Relaxed structures: amorphous Si44Y35Al21 oxynitride with 20% N

A learned potential made each cell by melting and quenching, and DFT then relaxed it at 0 K.

A cell of the glass, with its volume free (Al8N12O49Si17Y14), relaxed in r2SCAN+rVV10:
100
Lattice="10.7685 0 0 0 10.7685 0 0 0 10.7685" pbc="T T T"
O 4.428 1.285 0.004
O 2.915 7.953 0.049
N 7.12 0.868 0.232
Si 8.671 6.18 0.184
O 5.284 9.501 0.156
O 4.303 5.601 0.385
O 1.179 9.848 0.509
O 7.17 5.58 0.65
O 8.923 7.686 0.681
O 2.854 3.157 0.908
Si 0.753 0.57 1.002
Y 8.701 9.804 1.001
O 0.867 7.299 1.179
Si 1.919 8.561 1.175
N 8.733 2.916 1.287
N 5.998 3.202 1.442
N 9.725 5.444 1.404
Si 7.295 2.031 1.486
O 10.126 0.524 1.818
Si 5.392 9.282 1.77
Si 6.604 4.708 1.942
Al 4.267 6.299 1.939
Al 10.149 7.12 2.147
O 1.838 0.935 2.19
Y 3.988 1.885 2.293
Si 9.201 4.161 2.318
O 4.646 7.968 2.266
O 6.917 9.261 2.3
Y 1.498 4.692 2.421
O 4.903 10.576 2.638
O 9.8 8.691 2.795
O 2.236 9.039 2.766
O 5.577 5.572 2.87
O 2.89 6.241 2.983
N 7.369 1.231 3.068
O 7.806 4.611 3.135
O 10.406 3.628 3.283
O 2.812 3.428 3.516
Al 1.912 10.6 3.624
O 0.116 6.301 3.663
Al 6.491 10.399 3.732
Y 9.746 1.613 3.757
O 5.564 3.061 4.091
Y 3.431 7.792 4.391
Al 9.84 9.219 4.415
O 0.269 10.581 4.416
O 3.144 0.747 4.506
Si 6.749 2.017 4.48
O 8.07 9.661 4.615
O 5.617 9.028 4.934
Y 6.34 5.11 5.05
O 5.985 0.762 5.218
O 8.043 2.658 5.215
Y 3.693 2.799 5.276
Si 0.11 6.525 5.267
O 7.405 7.012 5.348
Si 7.127 8.584 5.481
O 0.094 1.973 5.669
N 10.336 8.103 5.746
O 4.282 6.126 5.802
N 1.746 6.814 5.897
N 2.131 9.6 6.135
O 10.051 5.456 6.159
Al 1.094 0.566 6.27
O 5.423 3.595 6.579
Y 4.275 10.434 6.608
Y 9.549 3.347 6.718
O 2.598 4.255 6.665
Si 2.942 5.896 6.736
Si 1.069 8.347 6.662
O 2.489 1.721 6.954
O 7.546 8.967 6.991
O 7.566 4.847 7.151
Y 8.656 6.901 7.616
Si 2.012 3.109 7.703
O 0.393 0.263 7.838
Si 6.264 4.141 7.848
O 4.762 8.731 7.788
O 0.534 3.492 8.126
O 0.573 7.963 8.166
O 2.877 6.27 8.314
Al 6.426 9.139 8.322
N 6.115 0.151 8.699
N 9.117 1.976 8.657
O 5.361 5.14 8.724
O 6.577 2.968 8.949
Si 10.301 0.792 9.069
Al 7.463 1.402 9.146
O 2.835 3.111 9.128
O 6.89 7.673 9.151
N 9.373 5.792 9.459
Y 4.682 7.123 9.477
Y 1.06 6.605 9.722
O 9.584 10.397 9.897
Y 9.755 3.637 10.127
Si 5.61 0.281 10.344
Y 4.797 3.628 10.325
N 0.712 1.657 10.405
Si 1.827 2.985 10.453
O 1.041 4.414 10.645

A cell of the glass, with its volume free (Al8N12O49Si17Y14), relaxed in r2SCAN+rVV10:
100
Lattice="10.7992 0 0 0 10.7992 0 0 0 10.7992" pbc="T T T"
O 0.519 1.663 0.054
O 9.455 7.445 0.08
N 8.849 0.887 0.33
O 5.653 4.182 0.306
N 6.868 8.108 0.465
Y 2.552 9.032 0.501
O 4.646 9.837 0.506
O 2.809 0.775 0.999
O 6.331 0.796 1.099
Al 6.902 5.079 1.243
O 0.502 5.732 1.193
Al 2.264 5.656 1.349
Al 4.582 0.624 1.59
Y 10.78 0.035 1.728
Al 4.584 3.909 1.657
N 3.244 7.187 2.044
O 2.929 4.226 2.121
Si 7.186 7.974 2.114
O 7.758 6.433 2.183
O 1.045 8.795 2.232
O 7.594 3.849 2.263
O 4.681 2.328 2.367
Y 10.18 7.257 2.398
O 5.399 5.396 2.494
Y 7.471 1.802 2.735
O 8.345 8.83 2.846
Si 4.626 6.812 2.934
O 5.788 7.987 2.908
O 9.52 1.333 3.108
O 4.615 10.663 3.147
Al 2.07 7.858 3.372
O 1.171 1.124 3.534
O 1.172 6.368 3.67
Y 2.812 2.618 3.775
O 0.356 3.465 3.974
Si 10.649 1.911 4.113
O 9.463 6 4.119
Y 7.475 5.175 4.157
Al 0.173 5.169 4.471
Si 5.027 0.298 4.643
O 4.412 6.768 4.562
O 10.533 8.778 4.622
N 6.441 1.248 4.823
N 2.515 8.883 4.808
O 8.264 3.286 4.953
Y 8.475 8.475 5.179
O 3.769 1.145 5.322
O 5.841 3.979 5.321
Al 4.152 8.384 5.391
O 5.391 9.675 5.427
O 2.825 4.095 5.465
O 10.223 1.533 5.641
Si 6.844 2.708 5.564
Si 1.04 8.867 5.633
O 7.205 6.732 5.861
N 0.258 4.923 6.33
Y 4.609 5.383 6.545
O 1.055 7.468 6.527
O 8.411 10.154 6.537
Si 1.778 4.18 6.714
Al 9.979 0.185 6.788
N 0.751 10.05 6.821
O 9.347 7.167 6.875
O 4.171 7.623 6.981
Y 2.472 0.692 7.138
O 7.211 2.454 7.137
Si 10.776 6.415 7.134
Y 9.631 3.105 7.232
O 1.415 2.704 7.277
Si 7.754 6.371 7.437
Y 6.642 0.28 7.504
O 4.252 10.128 7.826
O 8.605 4.99 7.877
N 2.584 5.143 7.907
O 6.269 5.715 7.891
Si 3.942 8.588 8.277
N 9.817 0.938 8.405
O 4.601 3.763 8.492
O 7.829 7.528 8.711
N 0.357 6.462 8.806
Y 0.228 8.968 8.844
Si 2.072 6.429 9.023
Y 6.706 3.906 9.073
N 2.474 8.128 9.064
O 2.272 0.417 9.256
Si 3.274 4.239 9.296
O 5.106 8.156 9.34
O 6.745 1.726 9.424
O 9.553 3.215 9.629
O 6.807 10.153 9.689
Si 9.854 1.602 9.933
O 2.748 2.904 10.103
Y 10.1 5.231 10.314
N 2.78 5.543 10.336
Si 7.969 7.238 10.286
Si 2.119 1.448 10.449
Si 5.788 9.095 10.436
O 7.766 5.573 10.518
Si 7.278 0.738 10.566
O 0.569 9.712 10.743

A cell of the glass, with its volume free (Al9N13O51Si18Y14), relaxed in r2SCAN+rVV10:
105
Lattice="10.9698 0 0 0 10.9698 0 0 0 10.9698" pbc="T T T"
Si 1.872 10.761 -0.001
O 2.709 3.965 0.061
Y 2.189 5.98 0.172
O 5.823 5.813 0.645
O 3.787 7.55 0.558
O 8.262 6.667 0.741
Si 8.319 0.471 0.817
Al 9.992 6.566 0.824
Al 7.614 8.336 0.771
O 6.682 0.638 0.96
Si 5.667 2 0.971
N 8.719 9.791 1.04
O 6.611 3.318 1.128
O 2.6 10.283 1.327
Si 5.086 7.021 1.379
Si 10.388 9.674 1.393
N 9.376 1.532 1.589
O 10.666 8.036 1.553
O 6.073 8.272 1.725
Y 4.674 10.225 1.79
O 4.735 1.497 2.235
O 10.1 5.681 2.302
O 2.122 5.807 2.547
Y 6.855 4.933 2.6
O 4.707 6.236 2.821
O 10.901 3.269 3.025
Si 9.501 2.23 3.108
N 10.723 10.142 3.089
Si 9.951 4.57 3.448
N 8.524 3.638 3.501
Si 3.193 6.516 3.52
O 3.222 8.143 3.481
O 7.852 10.245 3.606
O 7.934 6.783 3.789
Y 10.223 7.522 3.812
O 1.811 1.781 3.946
Al 1.128 0.187 3.99
O 5.041 9.894 4.048
Si 9.346 10.554 4.13
O 2.706 10.468 4.263
Y 1.743 3.879 4.428
N 9.553 1.244 4.543
Y 4.048 1.495 4.47
Si 3.625 9.207 4.663
Al 6.528 10.613 4.656
O 6.291 1.344 4.814
O 3.845 3.57 4.786
O 6.48 4.864 4.793
N 10.639 5.384 4.773
O 2.958 6.034 5.053
Si 7.207 6.317 5.159
O 0.76 8.047 5.41
N 9.454 9.36 5.482
Y 7.51 2.899 5.677
O 5.868 7.052 5.782
O 0.723 10.788 5.825
Si 0.052 9.297 6.159
O 6.625 9.793 6.185
Y 4.693 4.927 6.263
Si 9.909 5.216 6.293
N 3.63 8.77 6.285
N 8.39 6.069 6.367
O 1.313 2.913 6.561
O 9.523 3.664 6.568
O 3.95 0.889 6.657
Y 10.389 1.651 6.775
Al 5.465 8.506 6.814
Al 8.208 9.361 6.893
O 5.856 3.32 7.036
Y 1.947 7.003 7.117
Y 2.459 10.669 7.403
O 2.747 4.905 7.545
O 10.899 5.767 7.494
O 8.195 1.697 7.621
O 7.336 8.042 7.645
O 0.549 9.076 7.736
Si 1.882 3.578 7.932
Si 7.712 6.492 7.904
Y 5.189 1.729 8.204
N 9.141 10.244 8.173
O 6.406 5.665 8.392
O 0.433 0.818 8.588
O 4.947 8.678 8.555
Si 8.077 0.471 8.699
O 2.949 2.56 8.729
N 6.488 10.966 8.847
O 0.655 3.762 9.009
O 8.823 6.135 9.023
Al 10.729 10.192 9.045
Al 10.343 5.102 9.194
O 2.562 7.289 9.248
Si 5.998 9.551 9.551
O 2.545 10.079 9.602
Al 3.614 8.56 9.884
O 7.065 8.536 10.14
O 8.667 0.988 10.19
O 9.335 3.923 10.182
Y 7.311 4.899 10.271
Si 3.158 2.563 10.418
N 4.754 2.088 10.518
O 0.096 6.051 10.542
Y 10.602 2.182 10.558
O 4.816 9.754 10.666
O 1.958 1.469 10.889
N 0.211 10.322 10.933

A cell of the glass, with its volume free (Al8N12O49Si17Y14), relaxed in r2SCAN+rVV10:
100
Lattice="10.802 0 0 0 10.802 0 0 0 10.802" pbc="T T T"
O 5.985 3.17 0.117
Al 5.983 1.353 0.207
Si 8.812 6.189 0.201
O 4.454 7.12 0.318
N 1.677 7.462 0.378
O 1.131 4.411 0.489
O 9.781 10.508 0.452
O 8.481 4.687 0.631
O 7.635 1.077 0.665
Si 0.396 0.388 0.922
O 4.426 0.903 0.901
N 3.098 9.428 1.214
Y 8.959 2.752 1.394
O 6.722 8.948 1.356
Si 5.769 3.768 1.63
O 9.363 6.935 1.581
O 5.836 5.43 1.744
Si 1.675 8.571 1.678
N 0.242 1.873 1.75
Si 4.533 6.46 1.84
O 4.228 3.335 1.898
O 0.623 9.854 1.994
Si 3.645 0.061 2.066
Y 0.896 5.62 2.37
Y 8.978 9.037 2.352
O 7.016 3.345 2.551
N 3.237 5.732 2.607
O 4.884 7.685 2.812
N 2.45 0.754 3.046
O 9.833 4.339 2.992
Al 5.921 9.167 2.961
Si 1.281 2.009 3.133
Si 3.352 4.104 3.059
Y 7.971 5.411 3.097
O 1.571 7.823 3.092
O 4.723 10.443 3.194
N 1.777 3.613 3.4
O 7.386 10.297 3.397
O 7.75 7.623 3.852
Al 1.11 10.308 3.998
O 10.297 9.408 4.21
O 4.477 3.933 4.252
N 0.457 1.316 4.489
Y 3.379 7.673 4.515
O 5.566 8.707 4.826
Si 7.406 0.081 4.907
O 0.396 6.053 4.98
O 2.419 9.61 5.002
O 8.617 1.16 5.113
Y 10.423 4.01 5.084
O 8.17 4.666 5.169
Si 7.027 8.166 5.249
Y 3.833 0.473 5.429
O 6.079 0.801 5.481
Si 10.144 1.135 5.694
Si 4.086 4.139 5.796
O 3.286 5.614 5.83
Al 9.699 9.186 5.84
N 7.861 9.518 5.939
O 6.994 6.959 6.315
N 3.211 2.856 6.359
Al 7.072 5.196 6.396
O 5.478 4.493 6.573
Si 0.165 6.431 6.562
O 10.451 10.595 6.597
O 9.876 7.689 6.73
O 10.174 2.368 6.786
O 4.058 7.653 6.927
O 10.233 5.077 7.161
Si 3.078 6.367 7.316
O 4.702 10.203 7.364
N 1.492 6.785 7.502
Y 6.739 0.618 7.715
O 2.258 0.912 7.766
Si 2.722 2.503 7.919
O 7.491 5.243 8.127
Si 4.562 8.736 8.076
O 6.973 2.697 8.158
Y 8.157 7.385 8.307
Y 8.963 3.573 8.394
Y 0.14 0.929 8.555
O 3.576 5.495 8.588
O 8.746 0.665 8.69
O 1.494 3.195 8.829
O 5.936 8.181 8.789
O 4.026 2.448 8.935
Y 5.5 4.132 8.876
N 3.4 8.862 9.268
Y 3.5 0.287 9.617
Y 1.223 5.761 9.572
O 5.887 0.263 9.667
O 9.812 6.286 9.716
O 8.054 9.127 9.784
O 10.027 2.651 10.077
Al 8.351 10.781 10.25
N 1.41 0.842 10.466
O 7.39 6.774 10.467
Al 6.609 8.36 10.508
Al 0.924 2.759 10.695
Si 3.211 8.187 10.75

A cell of the glass, with its volume free (Al8N13O48Si18Y13), relaxed in r2SCAN+rVV10:
100
Lattice="10.8285 0 0 0 10.8285 0 0 0 10.8285" pbc="T T T"
Si 0.192 0.602 0.256
O 4.417 5.917 0.255
O 1.547 3.488 0.719
N 9.872 10.228 0.688
Y 9.315 3.651 0.772
Al 2.984 4.873 0.815
Si 0.833 7.14 0.898
O 4.39 3.464 1.205
O 4.87 8.953 1.157
O 8.594 5.694 1.352
Y 7.325 8.646 1.381
O 4.182 0.809 1.537
Y 6.403 4.866 1.482
O 1.566 8.473 1.465
O 6.547 10.704 1.62
O 0.804 1.022 1.75
O 0.156 6.24 2.047
Si 1.192 2.622 2.091
Si 4.987 10.281 2.057
Si 4.098 2.301 2.316
O 7.923 3.219 2.316
O 6.578 6.982 2.398
O 2.863 5.339 2.497
Si 9.431 6.472 2.509
O 9.137 8.102 2.496
O 10.677 3.249 2.695
O 2.581 2.458 2.917
Y 10.76 9.775 2.875
N 5.32 2.216 3.468
N 4.672 9.963 3.703
O 6.375 4.794 3.81
O 9.23 5.783 3.983
Y 8.908 3.528 4.129
Al 6.398 6.531 4.05
O 9.601 0.375 4.277
O 0.166 8.045 4.323
O 4.811 7.188 4.395
Al 5.337 0.682 4.499
Y 3.055 5.732 4.476
Si 5.744 3.475 4.566
Si 4.303 8.705 4.804
O 6.942 0.262 4.904
O 2.741 8.173 4.963
O 1.189 10.275 4.96
N 4.351 4.019 5.311
Si 1.244 8.711 5.347
Si 8.45 0.013 5.352
O 7.299 7.077 5.41
O 6.982 2.934 5.538
O 10.436 3.196 5.649
O 4.205 1.235 5.748
O 1.908 2.667 5.668
Y 9.572 7.148 5.838
Si 3.499 2.743 5.934
Y 0.409 1.104 6.199
Al 6.843 8.536 6.243
N 8.489 9.353 6.154
O 1.977 5.112 6.348
N 4.985 9.083 6.344
Si 0.776 3.963 6.533
O 8.807 1.111 6.641
O 0.806 8.009 6.737
O 10.564 5.304 6.995
Al 7.498 2.325 7.203
O 1.846 0.044 7.644
O 3.589 2.685 7.567
Y 4.332 0.492 7.887
O 0.782 3.054 7.945
N 7.997 3.93 7.987
Si 4.91 8.368 7.973
N 6.654 8.273 8.077
Y 1.691 6.563 8.208
O 8.942 6.741 8.186
Y 8.15 10.297 8.218
Al 9.454 4.984 8.303
N 6.594 1.133 8.387
N 4.012 6.992 8.394
N 10.29 9.818 8.831
Si 1.165 10.014 8.842
O 5.223 4.197 8.915
Si 3.877 3.227 9.039
Si 7.644 7.268 8.996
O 1.843 8.569 9.141
O 4.462 9.514 9.078
Si 6.98 4.268 9.268
Al 4.98 5.919 9.443
O 2.67 4.177 9.543
Al 0.871 3.391 9.722
O 10.437 4.668 9.738
N 6.822 5.982 9.693
O 4.163 1.839 9.782
O 8.223 8.514 10.08
O 1.483 0.049 10.24
Si 9.871 9.052 10.287
O 10.57 2.024 10.393
O 10.513 7.609 10.65
Y 6.118 1.512 10.744
N 7.186 3.4 10.662
Y 3.343 8.18 10.725
O 1.904 6.291 10.827

A cell of the glass, with its volume free (Al8N12O49Si17Y14), relaxed in r2SCAN+rVV10:
100
Lattice="10.8739 0 0 0 10.8739 0 0 0 10.8739" pbc="T T T"
Si 5.409 7.289 0.192
Y 5.145 2.988 0.314
Y 1.388 3.802 0.344
Al 2.473 7.107 0.348
N 7.589 1.557 0.47
Si 10.196 7.744 0.538
N 9.347 3.919 0.798
Y 7.825 5.613 0.756
O 5.933 8.695 0.834
Y 7.769 10.004 0.82
O 10.798 1.915 0.914
N 0.966 8.03 0.869
Si 1.067 0.784 1.103
N 5.435 5.857 1.071
O 4.781 0.54 1.272
O 3.473 4.004 1.497
O 9.224 7.181 1.701
N 2.321 1.498 1.945
O 2.906 6.552 1.92
O 0.382 10.391 1.858
Si 10.134 3.082 2.08
Si 4.092 5.478 2.088
Si 1.323 9.069 2.237
O 2.892 9.715 2.185
Si 3.537 0.385 2.284
Al 7.516 1.985 2.271
O 6.227 3.187 2.427
O 0.683 3.751 2.559
O 7.443 0.299 2.942
O 7.592 5.549 2.94
O 7.669 8.654 2.937
N 9.065 2.482 3.195
Al 8.425 7.046 3.362
Al 6.217 4.614 3.569
Y 2.699 3.076 3.67
N 4.436 5.156 3.706
O 3.99 0.908 3.814
N 1.037 8.534 3.798
Si 7.138 9.852 3.843
O 10.033 6.375 4.057
O 5.611 9.907 4.373
Si 0.194 7.392 4.758
Si 5.016 0.429 5.022
Y 8.802 1.299 4.992
O 6.299 1.537 5.099
O 7.81 7.093 5.068
O 8.069 9.978 5.191
O 1.738 1.994 5.322
Al 2.193 8.603 5.284
N 6.629 4.405 5.385
Y 8.889 4.983 5.578
N 1.594 6.829 5.607
O 4.254 3.081 5.7
Si 5.883 3.003 5.838
Y 4.303 6.043 5.828
Al 8.422 8.418 5.95
O 1.834 10.161 5.946
O 10.165 8.152 5.989
Si 1.214 0.731 6.13
O 3.735 8.442 6.149
O 10.486 0.787 6.249
O 8.814 2.907 6.356
O 0.196 4.626 6.492
N 4.422 0.274 6.569
Si 1.31 5.771 6.919
Si 4.027 9.661 7.236
O 5.824 6.588 7.267
O 6.085 2.733 7.459
N 2.812 5.162 7.463
O 7.964 8.508 7.634
Y 10.503 2.729 7.663
O 1.624 1.194 7.802
Y 3.791 2.239 7.766
O 8.793 5.445 7.918
O 0.501 6.614 8.116
Y 6.676 4.833 8.207
O 5.185 9.105 8.213
Al 6.427 7.901 8.263
Y 9.973 8.329 8.498
O 0.246 10.024 8.553
O 2.963 9.983 8.554
Y 7.02 1.152 8.884
Al 10.248 5.479 8.921
Si 1.565 10.782 8.899
Si 3.147 4.792 9.079
O 8.977 2.232 9.204
O 0.17 4.032 9.336
O 4.746 4.568 9.292
O 4.943 1.398 9.519
O 2.725 3.229 9.536
O 6.546 6.999 9.828
O 6.861 10.17 9.774
O 7.193 3.881 10.198
O 2.315 5.668 10.211
O 9.881 6.609 10.228
Y 4.699 10.1 10.336
O 1.667 0.382 10.45
O 3.929 7.833 10.502
Si 8.48 2.846 10.658
O 9.465 9.021 10.694
